Relaxed structures from a DFT study of a Si vacancy near the interface of Si3N4 on Si(001)

They can include metastable forms and reference structures, such as a clean host or a free molecule. Learned potentials proposed many of the starting structures, and made any amorphous part.

A periodic cell (H18N72Si162, charge +2), relaxed in r2SCAN:
252
Lattice="11.5491 0 0 0 11.5491 0 0.5542 0.4135 28.1478" pbc="T T T"
N 7.06 3.617 0.036
Si 6.549 9.003 0.004
N 6.595 10.694 0.109
N 0.038 4.83 0.273
Si 9.781 0.014 0.644
N 4.186 0.274 0.601
N 4.193 3.887 0.657
Si 9.986 5.148 0.718
H 0.679 5.273 0.934
Si 9.727 8.502 0.889
Si 2.528 11.502 1.135
Si 5.871 3.858 1.271
Si 2.914 7.773 1.384
Si 5.703 11.492 1.415
Si 1.39 2.02 1.535
Si 5.285 7.905 1.576
Si 3.049 3.612 2.017
Si 9.878 6.521 2.496
Si 6.335 1.98 2.578
Si 6.006 5.906 2.552
Si 2.228 9.707 2.6
Si 9.687 10.182 2.554
Si 2.375 5.851 2.675
Si 5.769 9.766 2.934
Si 11.13 2.17 3.564
Si 4.314 2.382 3.803
Si 0.293 6.116 3.802
Si 7.955 6.111 3.839
Si 0.175 9.924 3.79
Si 8.387 2.169 3.869
Si 7.847 9.924 3.997
Si 4.204 6.042 4.105
Si 3.897 9.932 4.22
Si 0.139 4.068 5.015
Si 0.116 0.352 5.099
Si 3.949 0.468 5.245
Si 8.024 4.127 5.171
Si 0.215 8.005 5.204
Si 7.942 0.333 5.303
Si 7.926 7.967 5.289
Si 4.179 4.109 5.378
Si 4.059 7.965 5.435
Si 2.083 4.07 6.478
Si 9.856 0.232 6.642
Si 2.015 0.363 6.563
Si 5.941 0.366 6.582
Si 6.122 4.133 6.635
Si 9.898 4.135 6.569
Si 9.864 7.944 6.608
Si 2.078 7.952 6.646
Si 6.025 7.984 6.679
Si 9.852 2.213 7.942
Si 2.072 5.981 7.911
Si 2.09 9.92 7.92
Si 2.06 2.238 7.957
Si 6.019 2.232 8
Si 6.028 6.044 7.998
Si 9.864 6.027 7.974
Si 9.85 9.848 7.998
Si 5.983 9.941 7.952
Si 4.027 2.223 9.281
Si 7.946 2.21 9.337
Si 0.217 6.001 9.346
Si 4.026 6.009 9.261
Si 7.934 6.029 9.346
Si 4.029 9.874 9.279
Si 7.895 9.866 9.337
Si 11.729 2.22 9.357
Si 0.223 9.839 9.357
Si 11.748 0.25 10.644
Si 4.034 0.259 10.593
Si 7.924 0.263 10.641
Si 4.016 4.131 10.672
Si 7.904 4.13 10.726
Si 11.747 4.126 10.748
Si 0.224 7.894 10.739
Si 4.019 7.916 10.66
Si 7.886 7.919 10.732
Si 5.962 0.277 11.928
Si 9.832 0.179 11.989
Si 2.132 0.257 11.969
Si 5.928 4.131 12.039
Si 2.137 4.127 12.1
Si 9.823 4.121 12.095
Si 2.148 7.882 12.119
Si 5.922 7.882 12.077
Si 9.822 7.854 12.089
Si 9.826 2.112 13.281
Si 5.89 2.174 13.318
Si 2.094 9.898 13.331
Si 5.979 9.912 13.271
Si 2.163 2.149 13.359
Si 9.817 9.804 13.362
Si 5.887 5.959 13.546
Si 2.16 5.974 13.598
Si 9.815 5.973 13.579
Si 7.862 2.052 14.529
Si 11.747 2.052 14.601
Si 4.058 10.041 14.581
Si 7.867 9.761 14.667
Si 11.729 9.802 14.715
Si 4.035 2.216 14.798
Si 7.817 5.876 14.905
Si 11.775 5.953 14.976
Si 4.038 5.95 15.114
Si 7.848 11.74 15.913
Si 4.128 8.233 15.979
Si 11.654 11.744 16.021
Si 4.013 0.295 16.128
Si 7.861 3.77 16.077
Si 11.722 3.818 16.098
Si 7.764 7.886 16.138
Si 11.855 7.993 16.239
Si 3.993 3.821 16.573
H 9.622 9.8 17.118
Si 9.686 0.688 17.272
Si 9.796 3.163 17.267
Si 9.745 8.308 17.277
Si 2.368 8.672 17.407
Si 6.026 11.703 17.379
Si 1.996 11.784 17.409
Si 5.905 8.532 17.478
Si 6.156 3.225 17.638
Si 1.806 3.308 17.733
N 6.077 10.139 18.18
N 2.115 10.237 18.267
N 6.264 1.552 18.445
N 1.625 1.639 18.488
N 2.773 7.424 18.567
H 6.396 6.689 18.845
N 5.651 7.376 18.758
N 9.804 3.979 18.871
H 11.577 7.165 18.898
H 6.821 10.108 18.89
N 6.633 4.326 18.952
N 1.333 4.51 18.951
Si 4.181 6.81 19.425
N 11.126 9.878 19.432
Si 9.924 11.147 19.385
N 4.012 5.078 19.461
Si 1.347 7.309 19.543
Si 8.216 4.04 19.648
Si 9.82 8.701 19.578
Si 11.326 4.23 19.758
Si 1.236 10.125 19.788
Si 0.775 1.355 20.049
N 8.739 10.061 20.093
N 10.661 0.855 20.232
Si 6.397 1.667 20.202
Si 5.365 4.285 20.208
Si 2.463 4.865 20.28
H 10.038 1.641 20.381
N 7.812 2.59 20.598
N 1.614 8.71 20.571
N 5.088 2.684 20.703
N 0.502 2.91 20.674
N 1.735 6.306 20.823
N 1.577 11.513 20.799
N 9.294 7.74 20.949
H 3.995 10.19 20.855
H 6.104 8.633 21.02
N 8.366 5.024 21.059
N 4.16 7.128 21.216
N 10.933 5.052 21.267
N 5.97 0.534 21.492
Si 2.581 7.687 21.524
Si 8.331 9.185 21.549
H 6.471 5.782 21.647
Si 9.564 6.125 21.633
N 5.762 5.061 21.713
N 6.609 9.19 21.709
N 3.059 4.34 21.848
N 3.977 10.342 21.866
Si 11.231 3.477 22.047
Si 8.269 3.569 21.967
Si 4.86 1.763 22.141
Si 2.64 11.421 22.199
Si 4.256 5.654 22.267
Si 5.686 10.54 22.264
N 3.148 1.526 22.372
N 9.761 2.772 22.378
H 11.606 8.575 22.386
H 10.954 11.572 22.7
Si 2.471 3.056 22.849
N 11.305 7.877 23.058
N 2.419 7.956 23.128
N 0.781 3.024 23.245
N 8.941 9.492 23.193
N 9.198 6.406 23.352
N 7.946 3.78 23.686
N 10.838 11.491 23.712
N 8.193 0.908 23.807
N 5.425 2 23.804
Si 9.785 8.032 23.768
N 2.06 10.728 23.751
Si 9.062 2.386 23.873
Si 1.103 7.317 23.932
N 4.18 5.841 24.003
N 6.024 10.792 23.992
Si 9.191 11.039 24.101
N 1.341 5.692 24.23
H 4.421 7.862 24.334
Si 2.644 9.16 24.294
Si 6.572 0.853 24.411
N 3.054 3.427 24.405
Si 8.33 5.32 24.406
H 0.566 5.208 24.67
N 4.274 8.786 24.737
Si 0.732 11.413 24.656
Si 11.926 2.649 24.846
Si 2.804 5.071 24.846
N 6.974 6.248 24.911
N 10.207 2.451 25.084
Si 4.453 2.715 25.072
Si 5.456 5.524 25.095
N 1.402 8.325 25.318
Si 5.538 9.752 25.28
N 1.243 1.334 25.421
N 10.041 8.301 25.513
N 8.789 10.797 25.795
N 5.25 4.01 25.874
N 9.144 4.919 25.905
N 11.908 3.951 25.997
N 11.805 10.58 26.033
N 6.612 1.018 26.173
Si 10.242 3.677 26.234
Si 11.616 8.897 26.172
N 3.9 1.621 26.288
N 6.952 8.819 26.269
Si 8.787 9.183 26.29
Si 6.688 7.055 26.443
N 2.831 5.015 26.636
N 4.825 10.543 26.589
N 5.156 6.391 26.654
Si 2.263 1.433 26.795
H 3.984 10.1 26.934
Si 5.083 0.619 27.016
Si 8.045 11.923 26.977
Si 4.473 4.892 27.206
Si 1.437 4.25 27.265
Si 8.641 5.201 27.525
H 10.035 3.363 27.663
N 7.774 6.628 27.659
Si 0.562 10.834 27.687
N 2.154 11.54 27.806
N 9.222 1.181 27.864
N 1.747 2.689 27.931
H 8.329 7.387 28.048
N 8.846 9.033 28.023
N 11.634 9.097 27.951
H 7.923 3.062 28.127
H 3.014 8.219 28.114

A periodic cell (H18N72Si162, charge +2), relaxed in r2SCAN:
252
Lattice="11.5491 0 0 0 11.5491 0 0.5542 0.4135 28.1478" pbc="T T T"
H 2.403 7.85 0.029
Si 6.554 8.961 0.014
N 6.545 10.655 0.08
N 0.116 4.47 0.479
N 4.163 0.183 0.563
Si 9.717 0.404 0.703
N 4.077 3.901 0.662
H 0.54 5.337 0.812
Si 9.72 8.439 0.949
Si 9.846 4.482 1.019
Si 2.659 11.087 0.976
Si 5.774 3.85 1.246
Si 0.806 2.868 1.347
Si 2.896 7.778 1.434
Si 5.713 11.455 1.406
Si 5.276 7.891 1.596
Si 2.938 3.653 2.032
Si 10.05 2.332 2.079
Si 9.874 6.377 2.371
Si 9.656 10.214 2.446
Si 6.161 1.978 2.563
Si 5.991 5.883 2.561
Si 2.174 9.681 2.73
Si 2.341 5.878 2.75
Si 5.786 9.754 2.948
Si 8.213 2.187 3.774
Si 4.161 2.356 3.8
Si 0.227 6.057 3.824
Si 7.987 6.112 3.803
Si 0.081 10.074 3.814
Si 7.888 9.924 3.973
Si 4.205 6.04 4.128
Si 3.927 9.941 4.252
Si 8.033 4.136 5.138
Si 0.199 0.476 5.247
Si 0.24 4.023 5.195
Si 0.195 8.034 5.2
Si 7.958 0.338 5.26
Si 3.936 0.462 5.299
Si 7.931 7.966 5.263
Si 4.175 4.1 5.386
Si 4.066 7.961 5.459
Si 9.862 0.282 6.643
Si 5.973 0.379 6.577
Si 2.142 4.09 6.589
Si 6.14 4.123 6.618
Si 9.9 4.115 6.575
Si 2.069 7.955 6.648
Si 9.856 7.96 6.608
Si 2.05 0.332 6.674
Si 6.046 7.989 6.679
Si 2.1 2.235 8.031
Si 6.032 2.237 8.008
Si 9.841 2.227 7.986
Si 2.097 6.017 7.971
Si 6.038 6.04 7.989
Si 9.866 6.034 7.973
Si 2.117 9.885 7.984
Si 6.001 9.948 7.951
Si 9.854 9.87 7.996
Si 4.064 2.226 9.325
Si 4.06 6.026 9.293
Si 7.94 6.033 9.35
Si 4.065 9.862 9.31
Si 7.906 9.878 9.345
Si 0.187 2.225 9.383
Si 7.942 2.218 9.368
Si 0.214 6.006 9.36
Si 0.22 9.841 9.372
Si 4.056 0.254 10.618
Si 7.93 0.266 10.66
Si 11.755 0.252 10.662
Si 4.036 4.142 10.697
Si 7.91 4.143 10.744
Si 4.052 7.92 10.698
Si 7.896 7.924 10.737
Si 11.754 4.133 10.768
Si 0.221 7.897 10.757
Si 9.839 0.18 12.003
Si 2.144 0.258 11.98
Si 5.977 0.276 11.954
Si 2.149 4.135 12.113
Si 5.942 4.143 12.065
Si 9.83 4.128 12.11
Si 2.159 7.886 12.128
Si 5.947 7.885 12.108
Si 9.825 7.856 12.104
Si 9.835 2.116 13.29
Si 5.901 2.179 13.332
Si 2.103 9.9 13.342
Si 5.998 9.914 13.294
Si 2.172 2.154 13.367
Si 9.825 9.806 13.376
Si 2.169 5.981 13.611
Si 5.902 5.965 13.571
Si 9.822 5.978 13.595
Si 7.873 2.055 14.539
Si 11.755 2.056 14.609
Si 4.068 10.043 14.59
Si 7.883 9.763 14.688
Si 11.738 9.805 14.725
Si 4.043 2.222 14.807
Si 7.83 5.88 14.925
Si 11.784 5.959 14.987
Si 4.046 5.957 15.128
Si 7.861 11.745 15.923
Si 4.138 8.239 15.99
Si 11.662 11.748 16.028
Si 4.022 0.299 16.133
Si 7.874 3.773 16.085
Si 11.73 3.822 16.105
Si 7.777 7.889 16.155
Si 11.863 7.998 16.25
Si 4.001 3.828 16.581
H 9.629 9.802 17.136
Si 9.695 0.692 17.282
Si 9.805 3.167 17.276
Si 9.756 8.311 17.292
Si 2.375 8.68 17.414
Si 6.035 11.709 17.382
Si 2.005 11.79 17.413
Si 5.916 8.54 17.489
Si 6.168 3.232 17.64
Si 1.815 3.314 17.737
N 6.088 10.148 18.189
N 2.121 10.245 18.272
N 6.275 1.56 18.444
N 1.634 1.644 18.491
N 2.782 7.431 18.571
N 5.661 7.387 18.771
N 9.809 3.992 18.875
H 6.405 6.699 18.857
H 11.586 7.166 18.9
H 6.833 10.118 18.897
N 6.644 4.335 18.952
N 1.342 4.52 18.951
Si 4.189 6.821 19.43
N 11.132 9.878 19.438
Si 9.929 11.145 19.392
N 4.021 5.088 19.459
Si 1.355 7.314 19.546
Si 9.828 8.698 19.593
Si 8.223 4.05 19.655
Si 11.334 4.241 19.758
Si 1.241 10.13 19.792
Si 0.779 1.358 20.047
N 8.747 10.058 20.105
N 10.666 0.856 20.233
Si 6.405 1.673 20.199
Si 5.373 4.29 20.202
Si 2.473 4.875 20.279
H 10.041 1.643 20.38
N 7.814 2.599 20.6
N 1.622 8.715 20.571
N 5.092 2.689 20.695
N 0.502 2.915 20.662
N 1.741 6.312 20.827
H 3.981 10.196 20.849
N 1.579 11.518 20.803
N 9.299 7.737 20.963
H 6.124 8.644 20.981
N 8.374 5.029 21.071
N 4.162 7.137 21.22
N 10.941 5.055 21.272
N 5.972 0.535 21.485
Si 2.582 7.694 21.531
H 6.493 5.777 21.641
Si 8.336 9.18 21.56
N 5.775 5.065 21.705
Si 9.574 6.126 21.655
N 6.611 9.185 21.696
N 3.075 4.347 21.842
N 3.975 10.347 21.861
Si 11.23 3.474 22.037
Si 8.273 3.572 21.974
Si 4.861 1.766 22.13
Si 5.687 10.534 22.247
Si 2.641 11.428 22.204
Si 4.275 5.663 22.256
N 3.151 1.532 22.362
N 9.763 2.767 22.368
H 11.589 8.612 22.407
H 10.961 11.546 22.711
Si 2.48 3.062 22.834
N 11.299 7.896 23.064
N 2.413 7.987 23.129
N 0.792 3.017 23.221
N 8.936 9.482 23.206
N 9.216 6.393 23.383
N 7.955 3.77 23.695
N 10.844 11.474 23.723
N 8.196 0.896 23.806
N 5.418 1.998 23.797
Si 9.787 8.031 23.796
N 2.072 10.75 23.769
Si 9.07 2.372 23.865
Si 1.099 7.351 23.937
N 4.204 5.855 23.99
N 6.032 10.774 23.97
Si 9.191 11.024 24.114
N 1.355 5.719 24.17
H 4.423 7.853 24.281
Si 2.656 9.176 24.301
Si 6.567 0.839 24.383
N 3.05 3.442 24.396
Si 8.343 5.301 24.44
H 0.576 5.208 24.569
N 4.288 8.763 24.714
Si 0.736 11.429 24.676
Si 11.934 2.66 24.818
Si 2.814 5.103 24.794
N 6.986 6.232 24.933
N 10.229 2.44 25.056
Si 4.444 2.718 25.064
Si 5.461 5.53 25.107
N 1.403 8.355 25.332
Si 5.56 9.718 25.255
N 1.248 1.358 25.438
N 10.061 8.312 25.535
N 8.778 10.778 25.8
N 5.211 4.019 25.881
N 11.893 4.011 25.916
N 9.126 4.886 25.954
N 6.576 0.983 26.136
N 11.807 10.624 26.065
Si 10.241 3.657 26.217
Si 11.627 8.942 26.209
N 3.893 1.616 26.287
N 6.958 8.793 26.285
Si 8.802 9.172 26.324
Si 6.721 7.025 26.477
N 4.787 10.516 26.53
N 2.807 5.106 26.585
N 5.168 6.394 26.672
Si 2.265 1.461 26.817
H 3.979 10.014 26.867
Si 5.075 0.582 26.951
Si 8.005 11.903 26.957
Si 1.449 4.271 27.14
Si 4.438 4.917 27.203
H 10.136 3.24 27.613
Si 8.622 5.123 27.601
N 7.807 6.595 27.694
Si 11.942 10.94 27.743
N 9.052 1.288 27.812
N 1.771 2.744 27.863
N 2.079 11.593 27.874
H 7.751 3.018 28.041
N 11.587 9.169 27.982
N 7.456 3.997 28.12
H 8.387 7.345 28.058
N 8.839 9.01 28.053

A periodic cell (H18N72Si162), relaxed in r2SCAN:
252
Lattice="11.5491 0 0 0 11.5491 0 0.5542 0.4135 28.1478" pbc="T T T"
Si 6.463 9.004 0.03
H 2.207 7.775 0.141
N 6.467 10.697 0.093
N 11.524 4.888 0.19
H 0.307 5.843 0.258
N 4.08 0.3 0.578
Si 9.711 0.479 0.661
N 4.027 3.937 0.688
Si 9.662 8.522 0.938
Si 9.968 4.587 0.976
Si 2.41 0.021 1.111
Si 5.725 3.875 1.262
Si 1.2 2.097 1.447
Si 5.593 11.508 1.398
Si 2.696 7.781 1.55
Si 5.111 7.933 1.581
Si 10.253 2.379 2.004
Si 2.858 3.643 2.038
Si 9.743 6.497 2.303
Si 9.65 10.317 2.432
Si 5.826 5.933 2.536
Si 6.181 1.993 2.566
Si 2.14 9.827 2.647
Si 2.115 5.818 2.86
Si 5.719 9.792 2.932
Si 8.313 2.226 3.679
Si 7.837 6.22 3.678
Si 4.185 2.377 3.804
Si 0.11 10.251 3.797
Si 11.466 6.286 3.92
Si 7.858 9.989 3.93
Si 4.059 6.023 4.148
Si 3.859 9.963 4.235
Si 8.09 4.242 4.939
Si 8.009 0.395 5.239
Si 7.911 8.022 5.216
Si 0.166 8.263 5.185
Si 3.961 0.472 5.303
Si 0.214 0.539 5.416
Si 4.176 4.072 5.409
Si 4.032 7.978 5.435
Si 10.298 4.836 5.593
Si 11.554 2.948 6.009
Si 6.021 0.397 6.555
Si 6.232 4.149 6.554
Si 2.045 7.927 6.629
Si 6.036 8.01 6.636
Si 9.847 8.037 6.583
Si 9.859 0.174 6.718
Si 2.147 3.887 6.696
Si 2.137 0.281 6.767
Si 9.997 5.997 7.734
Si 10.203 2.14 7.923
Si 2.117 5.933 7.907
Si 6.092 6.048 7.932
Si 6.037 9.955 7.932
Si 6.192 2.261 7.966
Si 2.163 9.817 8.01
Si 9.845 9.825 8.057
Si 2.313 2.123 8.198
Si 8.17 2.281 9.239
Si 4.103 5.986 9.229
Si 8.057 6.003 9.2
Si 0.245 5.944 9.289
Si 4.122 9.83 9.315
Si 4.288 2.178 9.394
Si 0.257 9.791 9.387
Si 7.916 9.867 9.366
Si 0.367 2.103 9.495
Si 8.044 0.309 10.592
Si 4.174 0.201 10.654
Si 0.27 4.095 10.747
Si 4.122 4.133 10.686
Si 8.009 4.156 10.67
Si 0.262 7.825 10.724
Si 4.112 7.868 10.666
Si 7.971 7.868 10.675
Si 0.302 11.703 10.743
Si 6.105 0.265 11.946
Si 2.253 0.211 12.014
Si 6.037 4.141 12.028
Si 9.896 11.703 12.012
Si 2.217 4.116 12.093
Si 9.892 4.115 12.086
Si 2.212 7.841 12.097
Si 6.02 7.832 12.063
Si 9.874 7.824 12.083
Si 9.877 2.105 13.277
Si 5.96 2.176 13.307
Si 2.182 9.845 13.345
Si 6.096 9.874 13.259
Si 2.225 2.136 13.36
Si 9.868 9.771 13.37
Si 5.97 5.944 13.559
Si 2.226 5.955 13.6
Si 9.871 5.957 13.584
Si 7.917 2.043 14.531
Si 11.798 2.052 14.595
Si 4.155 10.008 14.572
Si 7.937 9.725 14.698
Si 11.793 9.787 14.708
Si 4.096 2.214 14.793
Si 7.882 5.861 14.926
Si 11.832 5.945 14.975
Si 4.102 5.939 15.116
Si 7.892 11.727 15.911
Si 4.19 8.221 15.996
Si 11.695 11.738 16.007
Si 4.061 0.281 16.113
Si 7.895 3.755 16.084
Si 11.751 3.814 16.099
Si 7.816 7.86 16.173
Si 0.351 7.987 16.241
Si 4.028 3.815 16.575
H 9.665 9.787 17.123
Si 9.725 0.68 17.267
Si 9.821 3.159 17.275
Si 9.794 8.298 17.297
Si 2.406 8.679 17.404
Si 6.066 11.701 17.377
Si 2.028 11.788 17.402
Si 5.952 8.524 17.506
Si 6.18 3.224 17.642
Si 1.826 3.313 17.736
N 6.124 10.14 18.183
N 2.135 10.244 18.261
N 6.289 1.55 18.444
N 1.644 1.642 18.481
N 2.807 7.437 18.567
N 5.681 7.395 18.807
N 9.807 3.99 18.868
N 6.642 4.333 18.949
N 1.347 4.518 18.947
H 6.432 6.721 18.928
H 11.613 7.178 18.875
H 6.86 10.119 18.901
N 11.139 9.877 19.435
Si 9.934 11.141 19.384
N 4.022 5.097 19.455
Si 4.199 6.827 19.451
Si 1.373 7.325 19.535
Si 9.832 8.697 19.599
Si 8.221 4.049 19.659
Si 11.33 4.248 19.755
Si 1.249 10.134 19.785
Si 0.775 1.362 20.04
N 8.748 10.059 20.092
N 10.661 0.856 20.224
Si 6.394 1.672 20.207
Si 5.366 4.291 20.203
Si 2.474 4.882 20.276
H 10.036 1.639 20.383
N 7.8 2.605 20.604
N 0.481 2.917 20.649
N 1.638 8.721 20.559
N 5.077 2.689 20.684
N 1.734 6.317 20.816
H 3.973 10.217 20.849
N 1.577 11.524 20.787
N 9.279 7.741 20.956
H 6.104 8.676 20.966
N 8.364 5.036 21.066
N 4.149 7.136 21.236
N 10.927 5.062 21.262
N 5.95 0.54 21.487
Si 2.566 7.695 21.546
Si 8.32 9.189 21.558
N 5.76 5.066 21.706
H 6.484 5.772 21.657
Si 9.56 6.135 21.664
N 6.595 9.208 21.683
N 3.065 4.349 21.834
N 3.958 10.353 21.862
Si 11.208 3.478 22.03
Si 8.252 3.586 21.984
Si 4.842 1.775 22.134
Si 2.622 11.432 22.207
Si 4.261 5.66 22.278
Si 5.666 10.543 22.267
N 3.13 1.539 22.352
N 9.739 2.776 22.367
H 11.556 8.671 22.488
H 10.882 11.581 22.681
Si 2.459 3.071 22.838
N 11.254 7.895 23.068
N 2.369 7.986 23.137
N 0.771 3.031 23.202
N 8.901 9.492 23.2
N 9.184 6.401 23.385
N 7.934 3.788 23.697
N 2.02 10.745 23.741
N 10.786 11.489 23.692
N 8.15 0.916 23.806
N 5.395 2.018 23.79
Si 9.741 8.041 23.814
Si 9.039 2.384 23.873
N 4.181 5.862 24.002
Si 1.056 7.348 23.952
N 5.985 10.785 23.989
Si 9.141 11.042 24.122
N 1.322 5.721 24.186
H 4.374 7.864 24.319
Si 2.601 9.183 24.311
Si 6.523 0.853 24.409
N 3.033 3.458 24.384
Si 8.32 5.313 24.469
Si 0.68 11.439 24.643
H 0.568 5.215 24.65
N 4.232 8.786 24.726
Si 11.906 2.678 24.806
Si 2.783 5.104 24.825
N 6.961 6.246 24.947
N 10.201 2.465 25.052
Si 4.417 2.731 25.07
Si 5.437 5.54 25.13
N 1.34 8.374 25.33
Si 5.495 9.741 25.294
N 1.22 1.36 25.363
N 9.99 8.337 25.543
N 8.712 10.802 25.798
N 5.187 4.026 25.891
N 11.898 3.994 25.907
N 9.108 4.908 25.972
N 11.729 10.648 26.025
N 6.512 1.004 26.149
N 3.842 1.623 26.249
Si 10.241 3.687 26.221
Si 11.561 8.973 26.208
N 6.896 8.811 26.292
Si 8.73 9.203 26.34
Si 6.693 7.037 26.5
N 2.782 5.101 26.592
N 4.73 10.54 26.566
N 5.141 6.4 26.685
Si 2.205 1.469 26.761
H 3.906 10.079 26.93
Si 4.998 0.612 27
Si 7.941 11.936 26.976
Si 1.382 4.333 27.221
Si 4.394 4.924 27.219
H 10.129 3.274 27.612
Si 8.624 5.141 27.652
N 7.796 6.62 27.703
Si 11.938 10.99 27.702
N 9.005 1.323 27.8
N 1.715 2.76 27.84
N 2.055 11.595 27.784
N 11.526 9.217 27.962
H 7.713 3.056 28.066
N 7.417 4.036 28.139
H 8.343 7.379 28.095
N 8.759 9.073 28.067
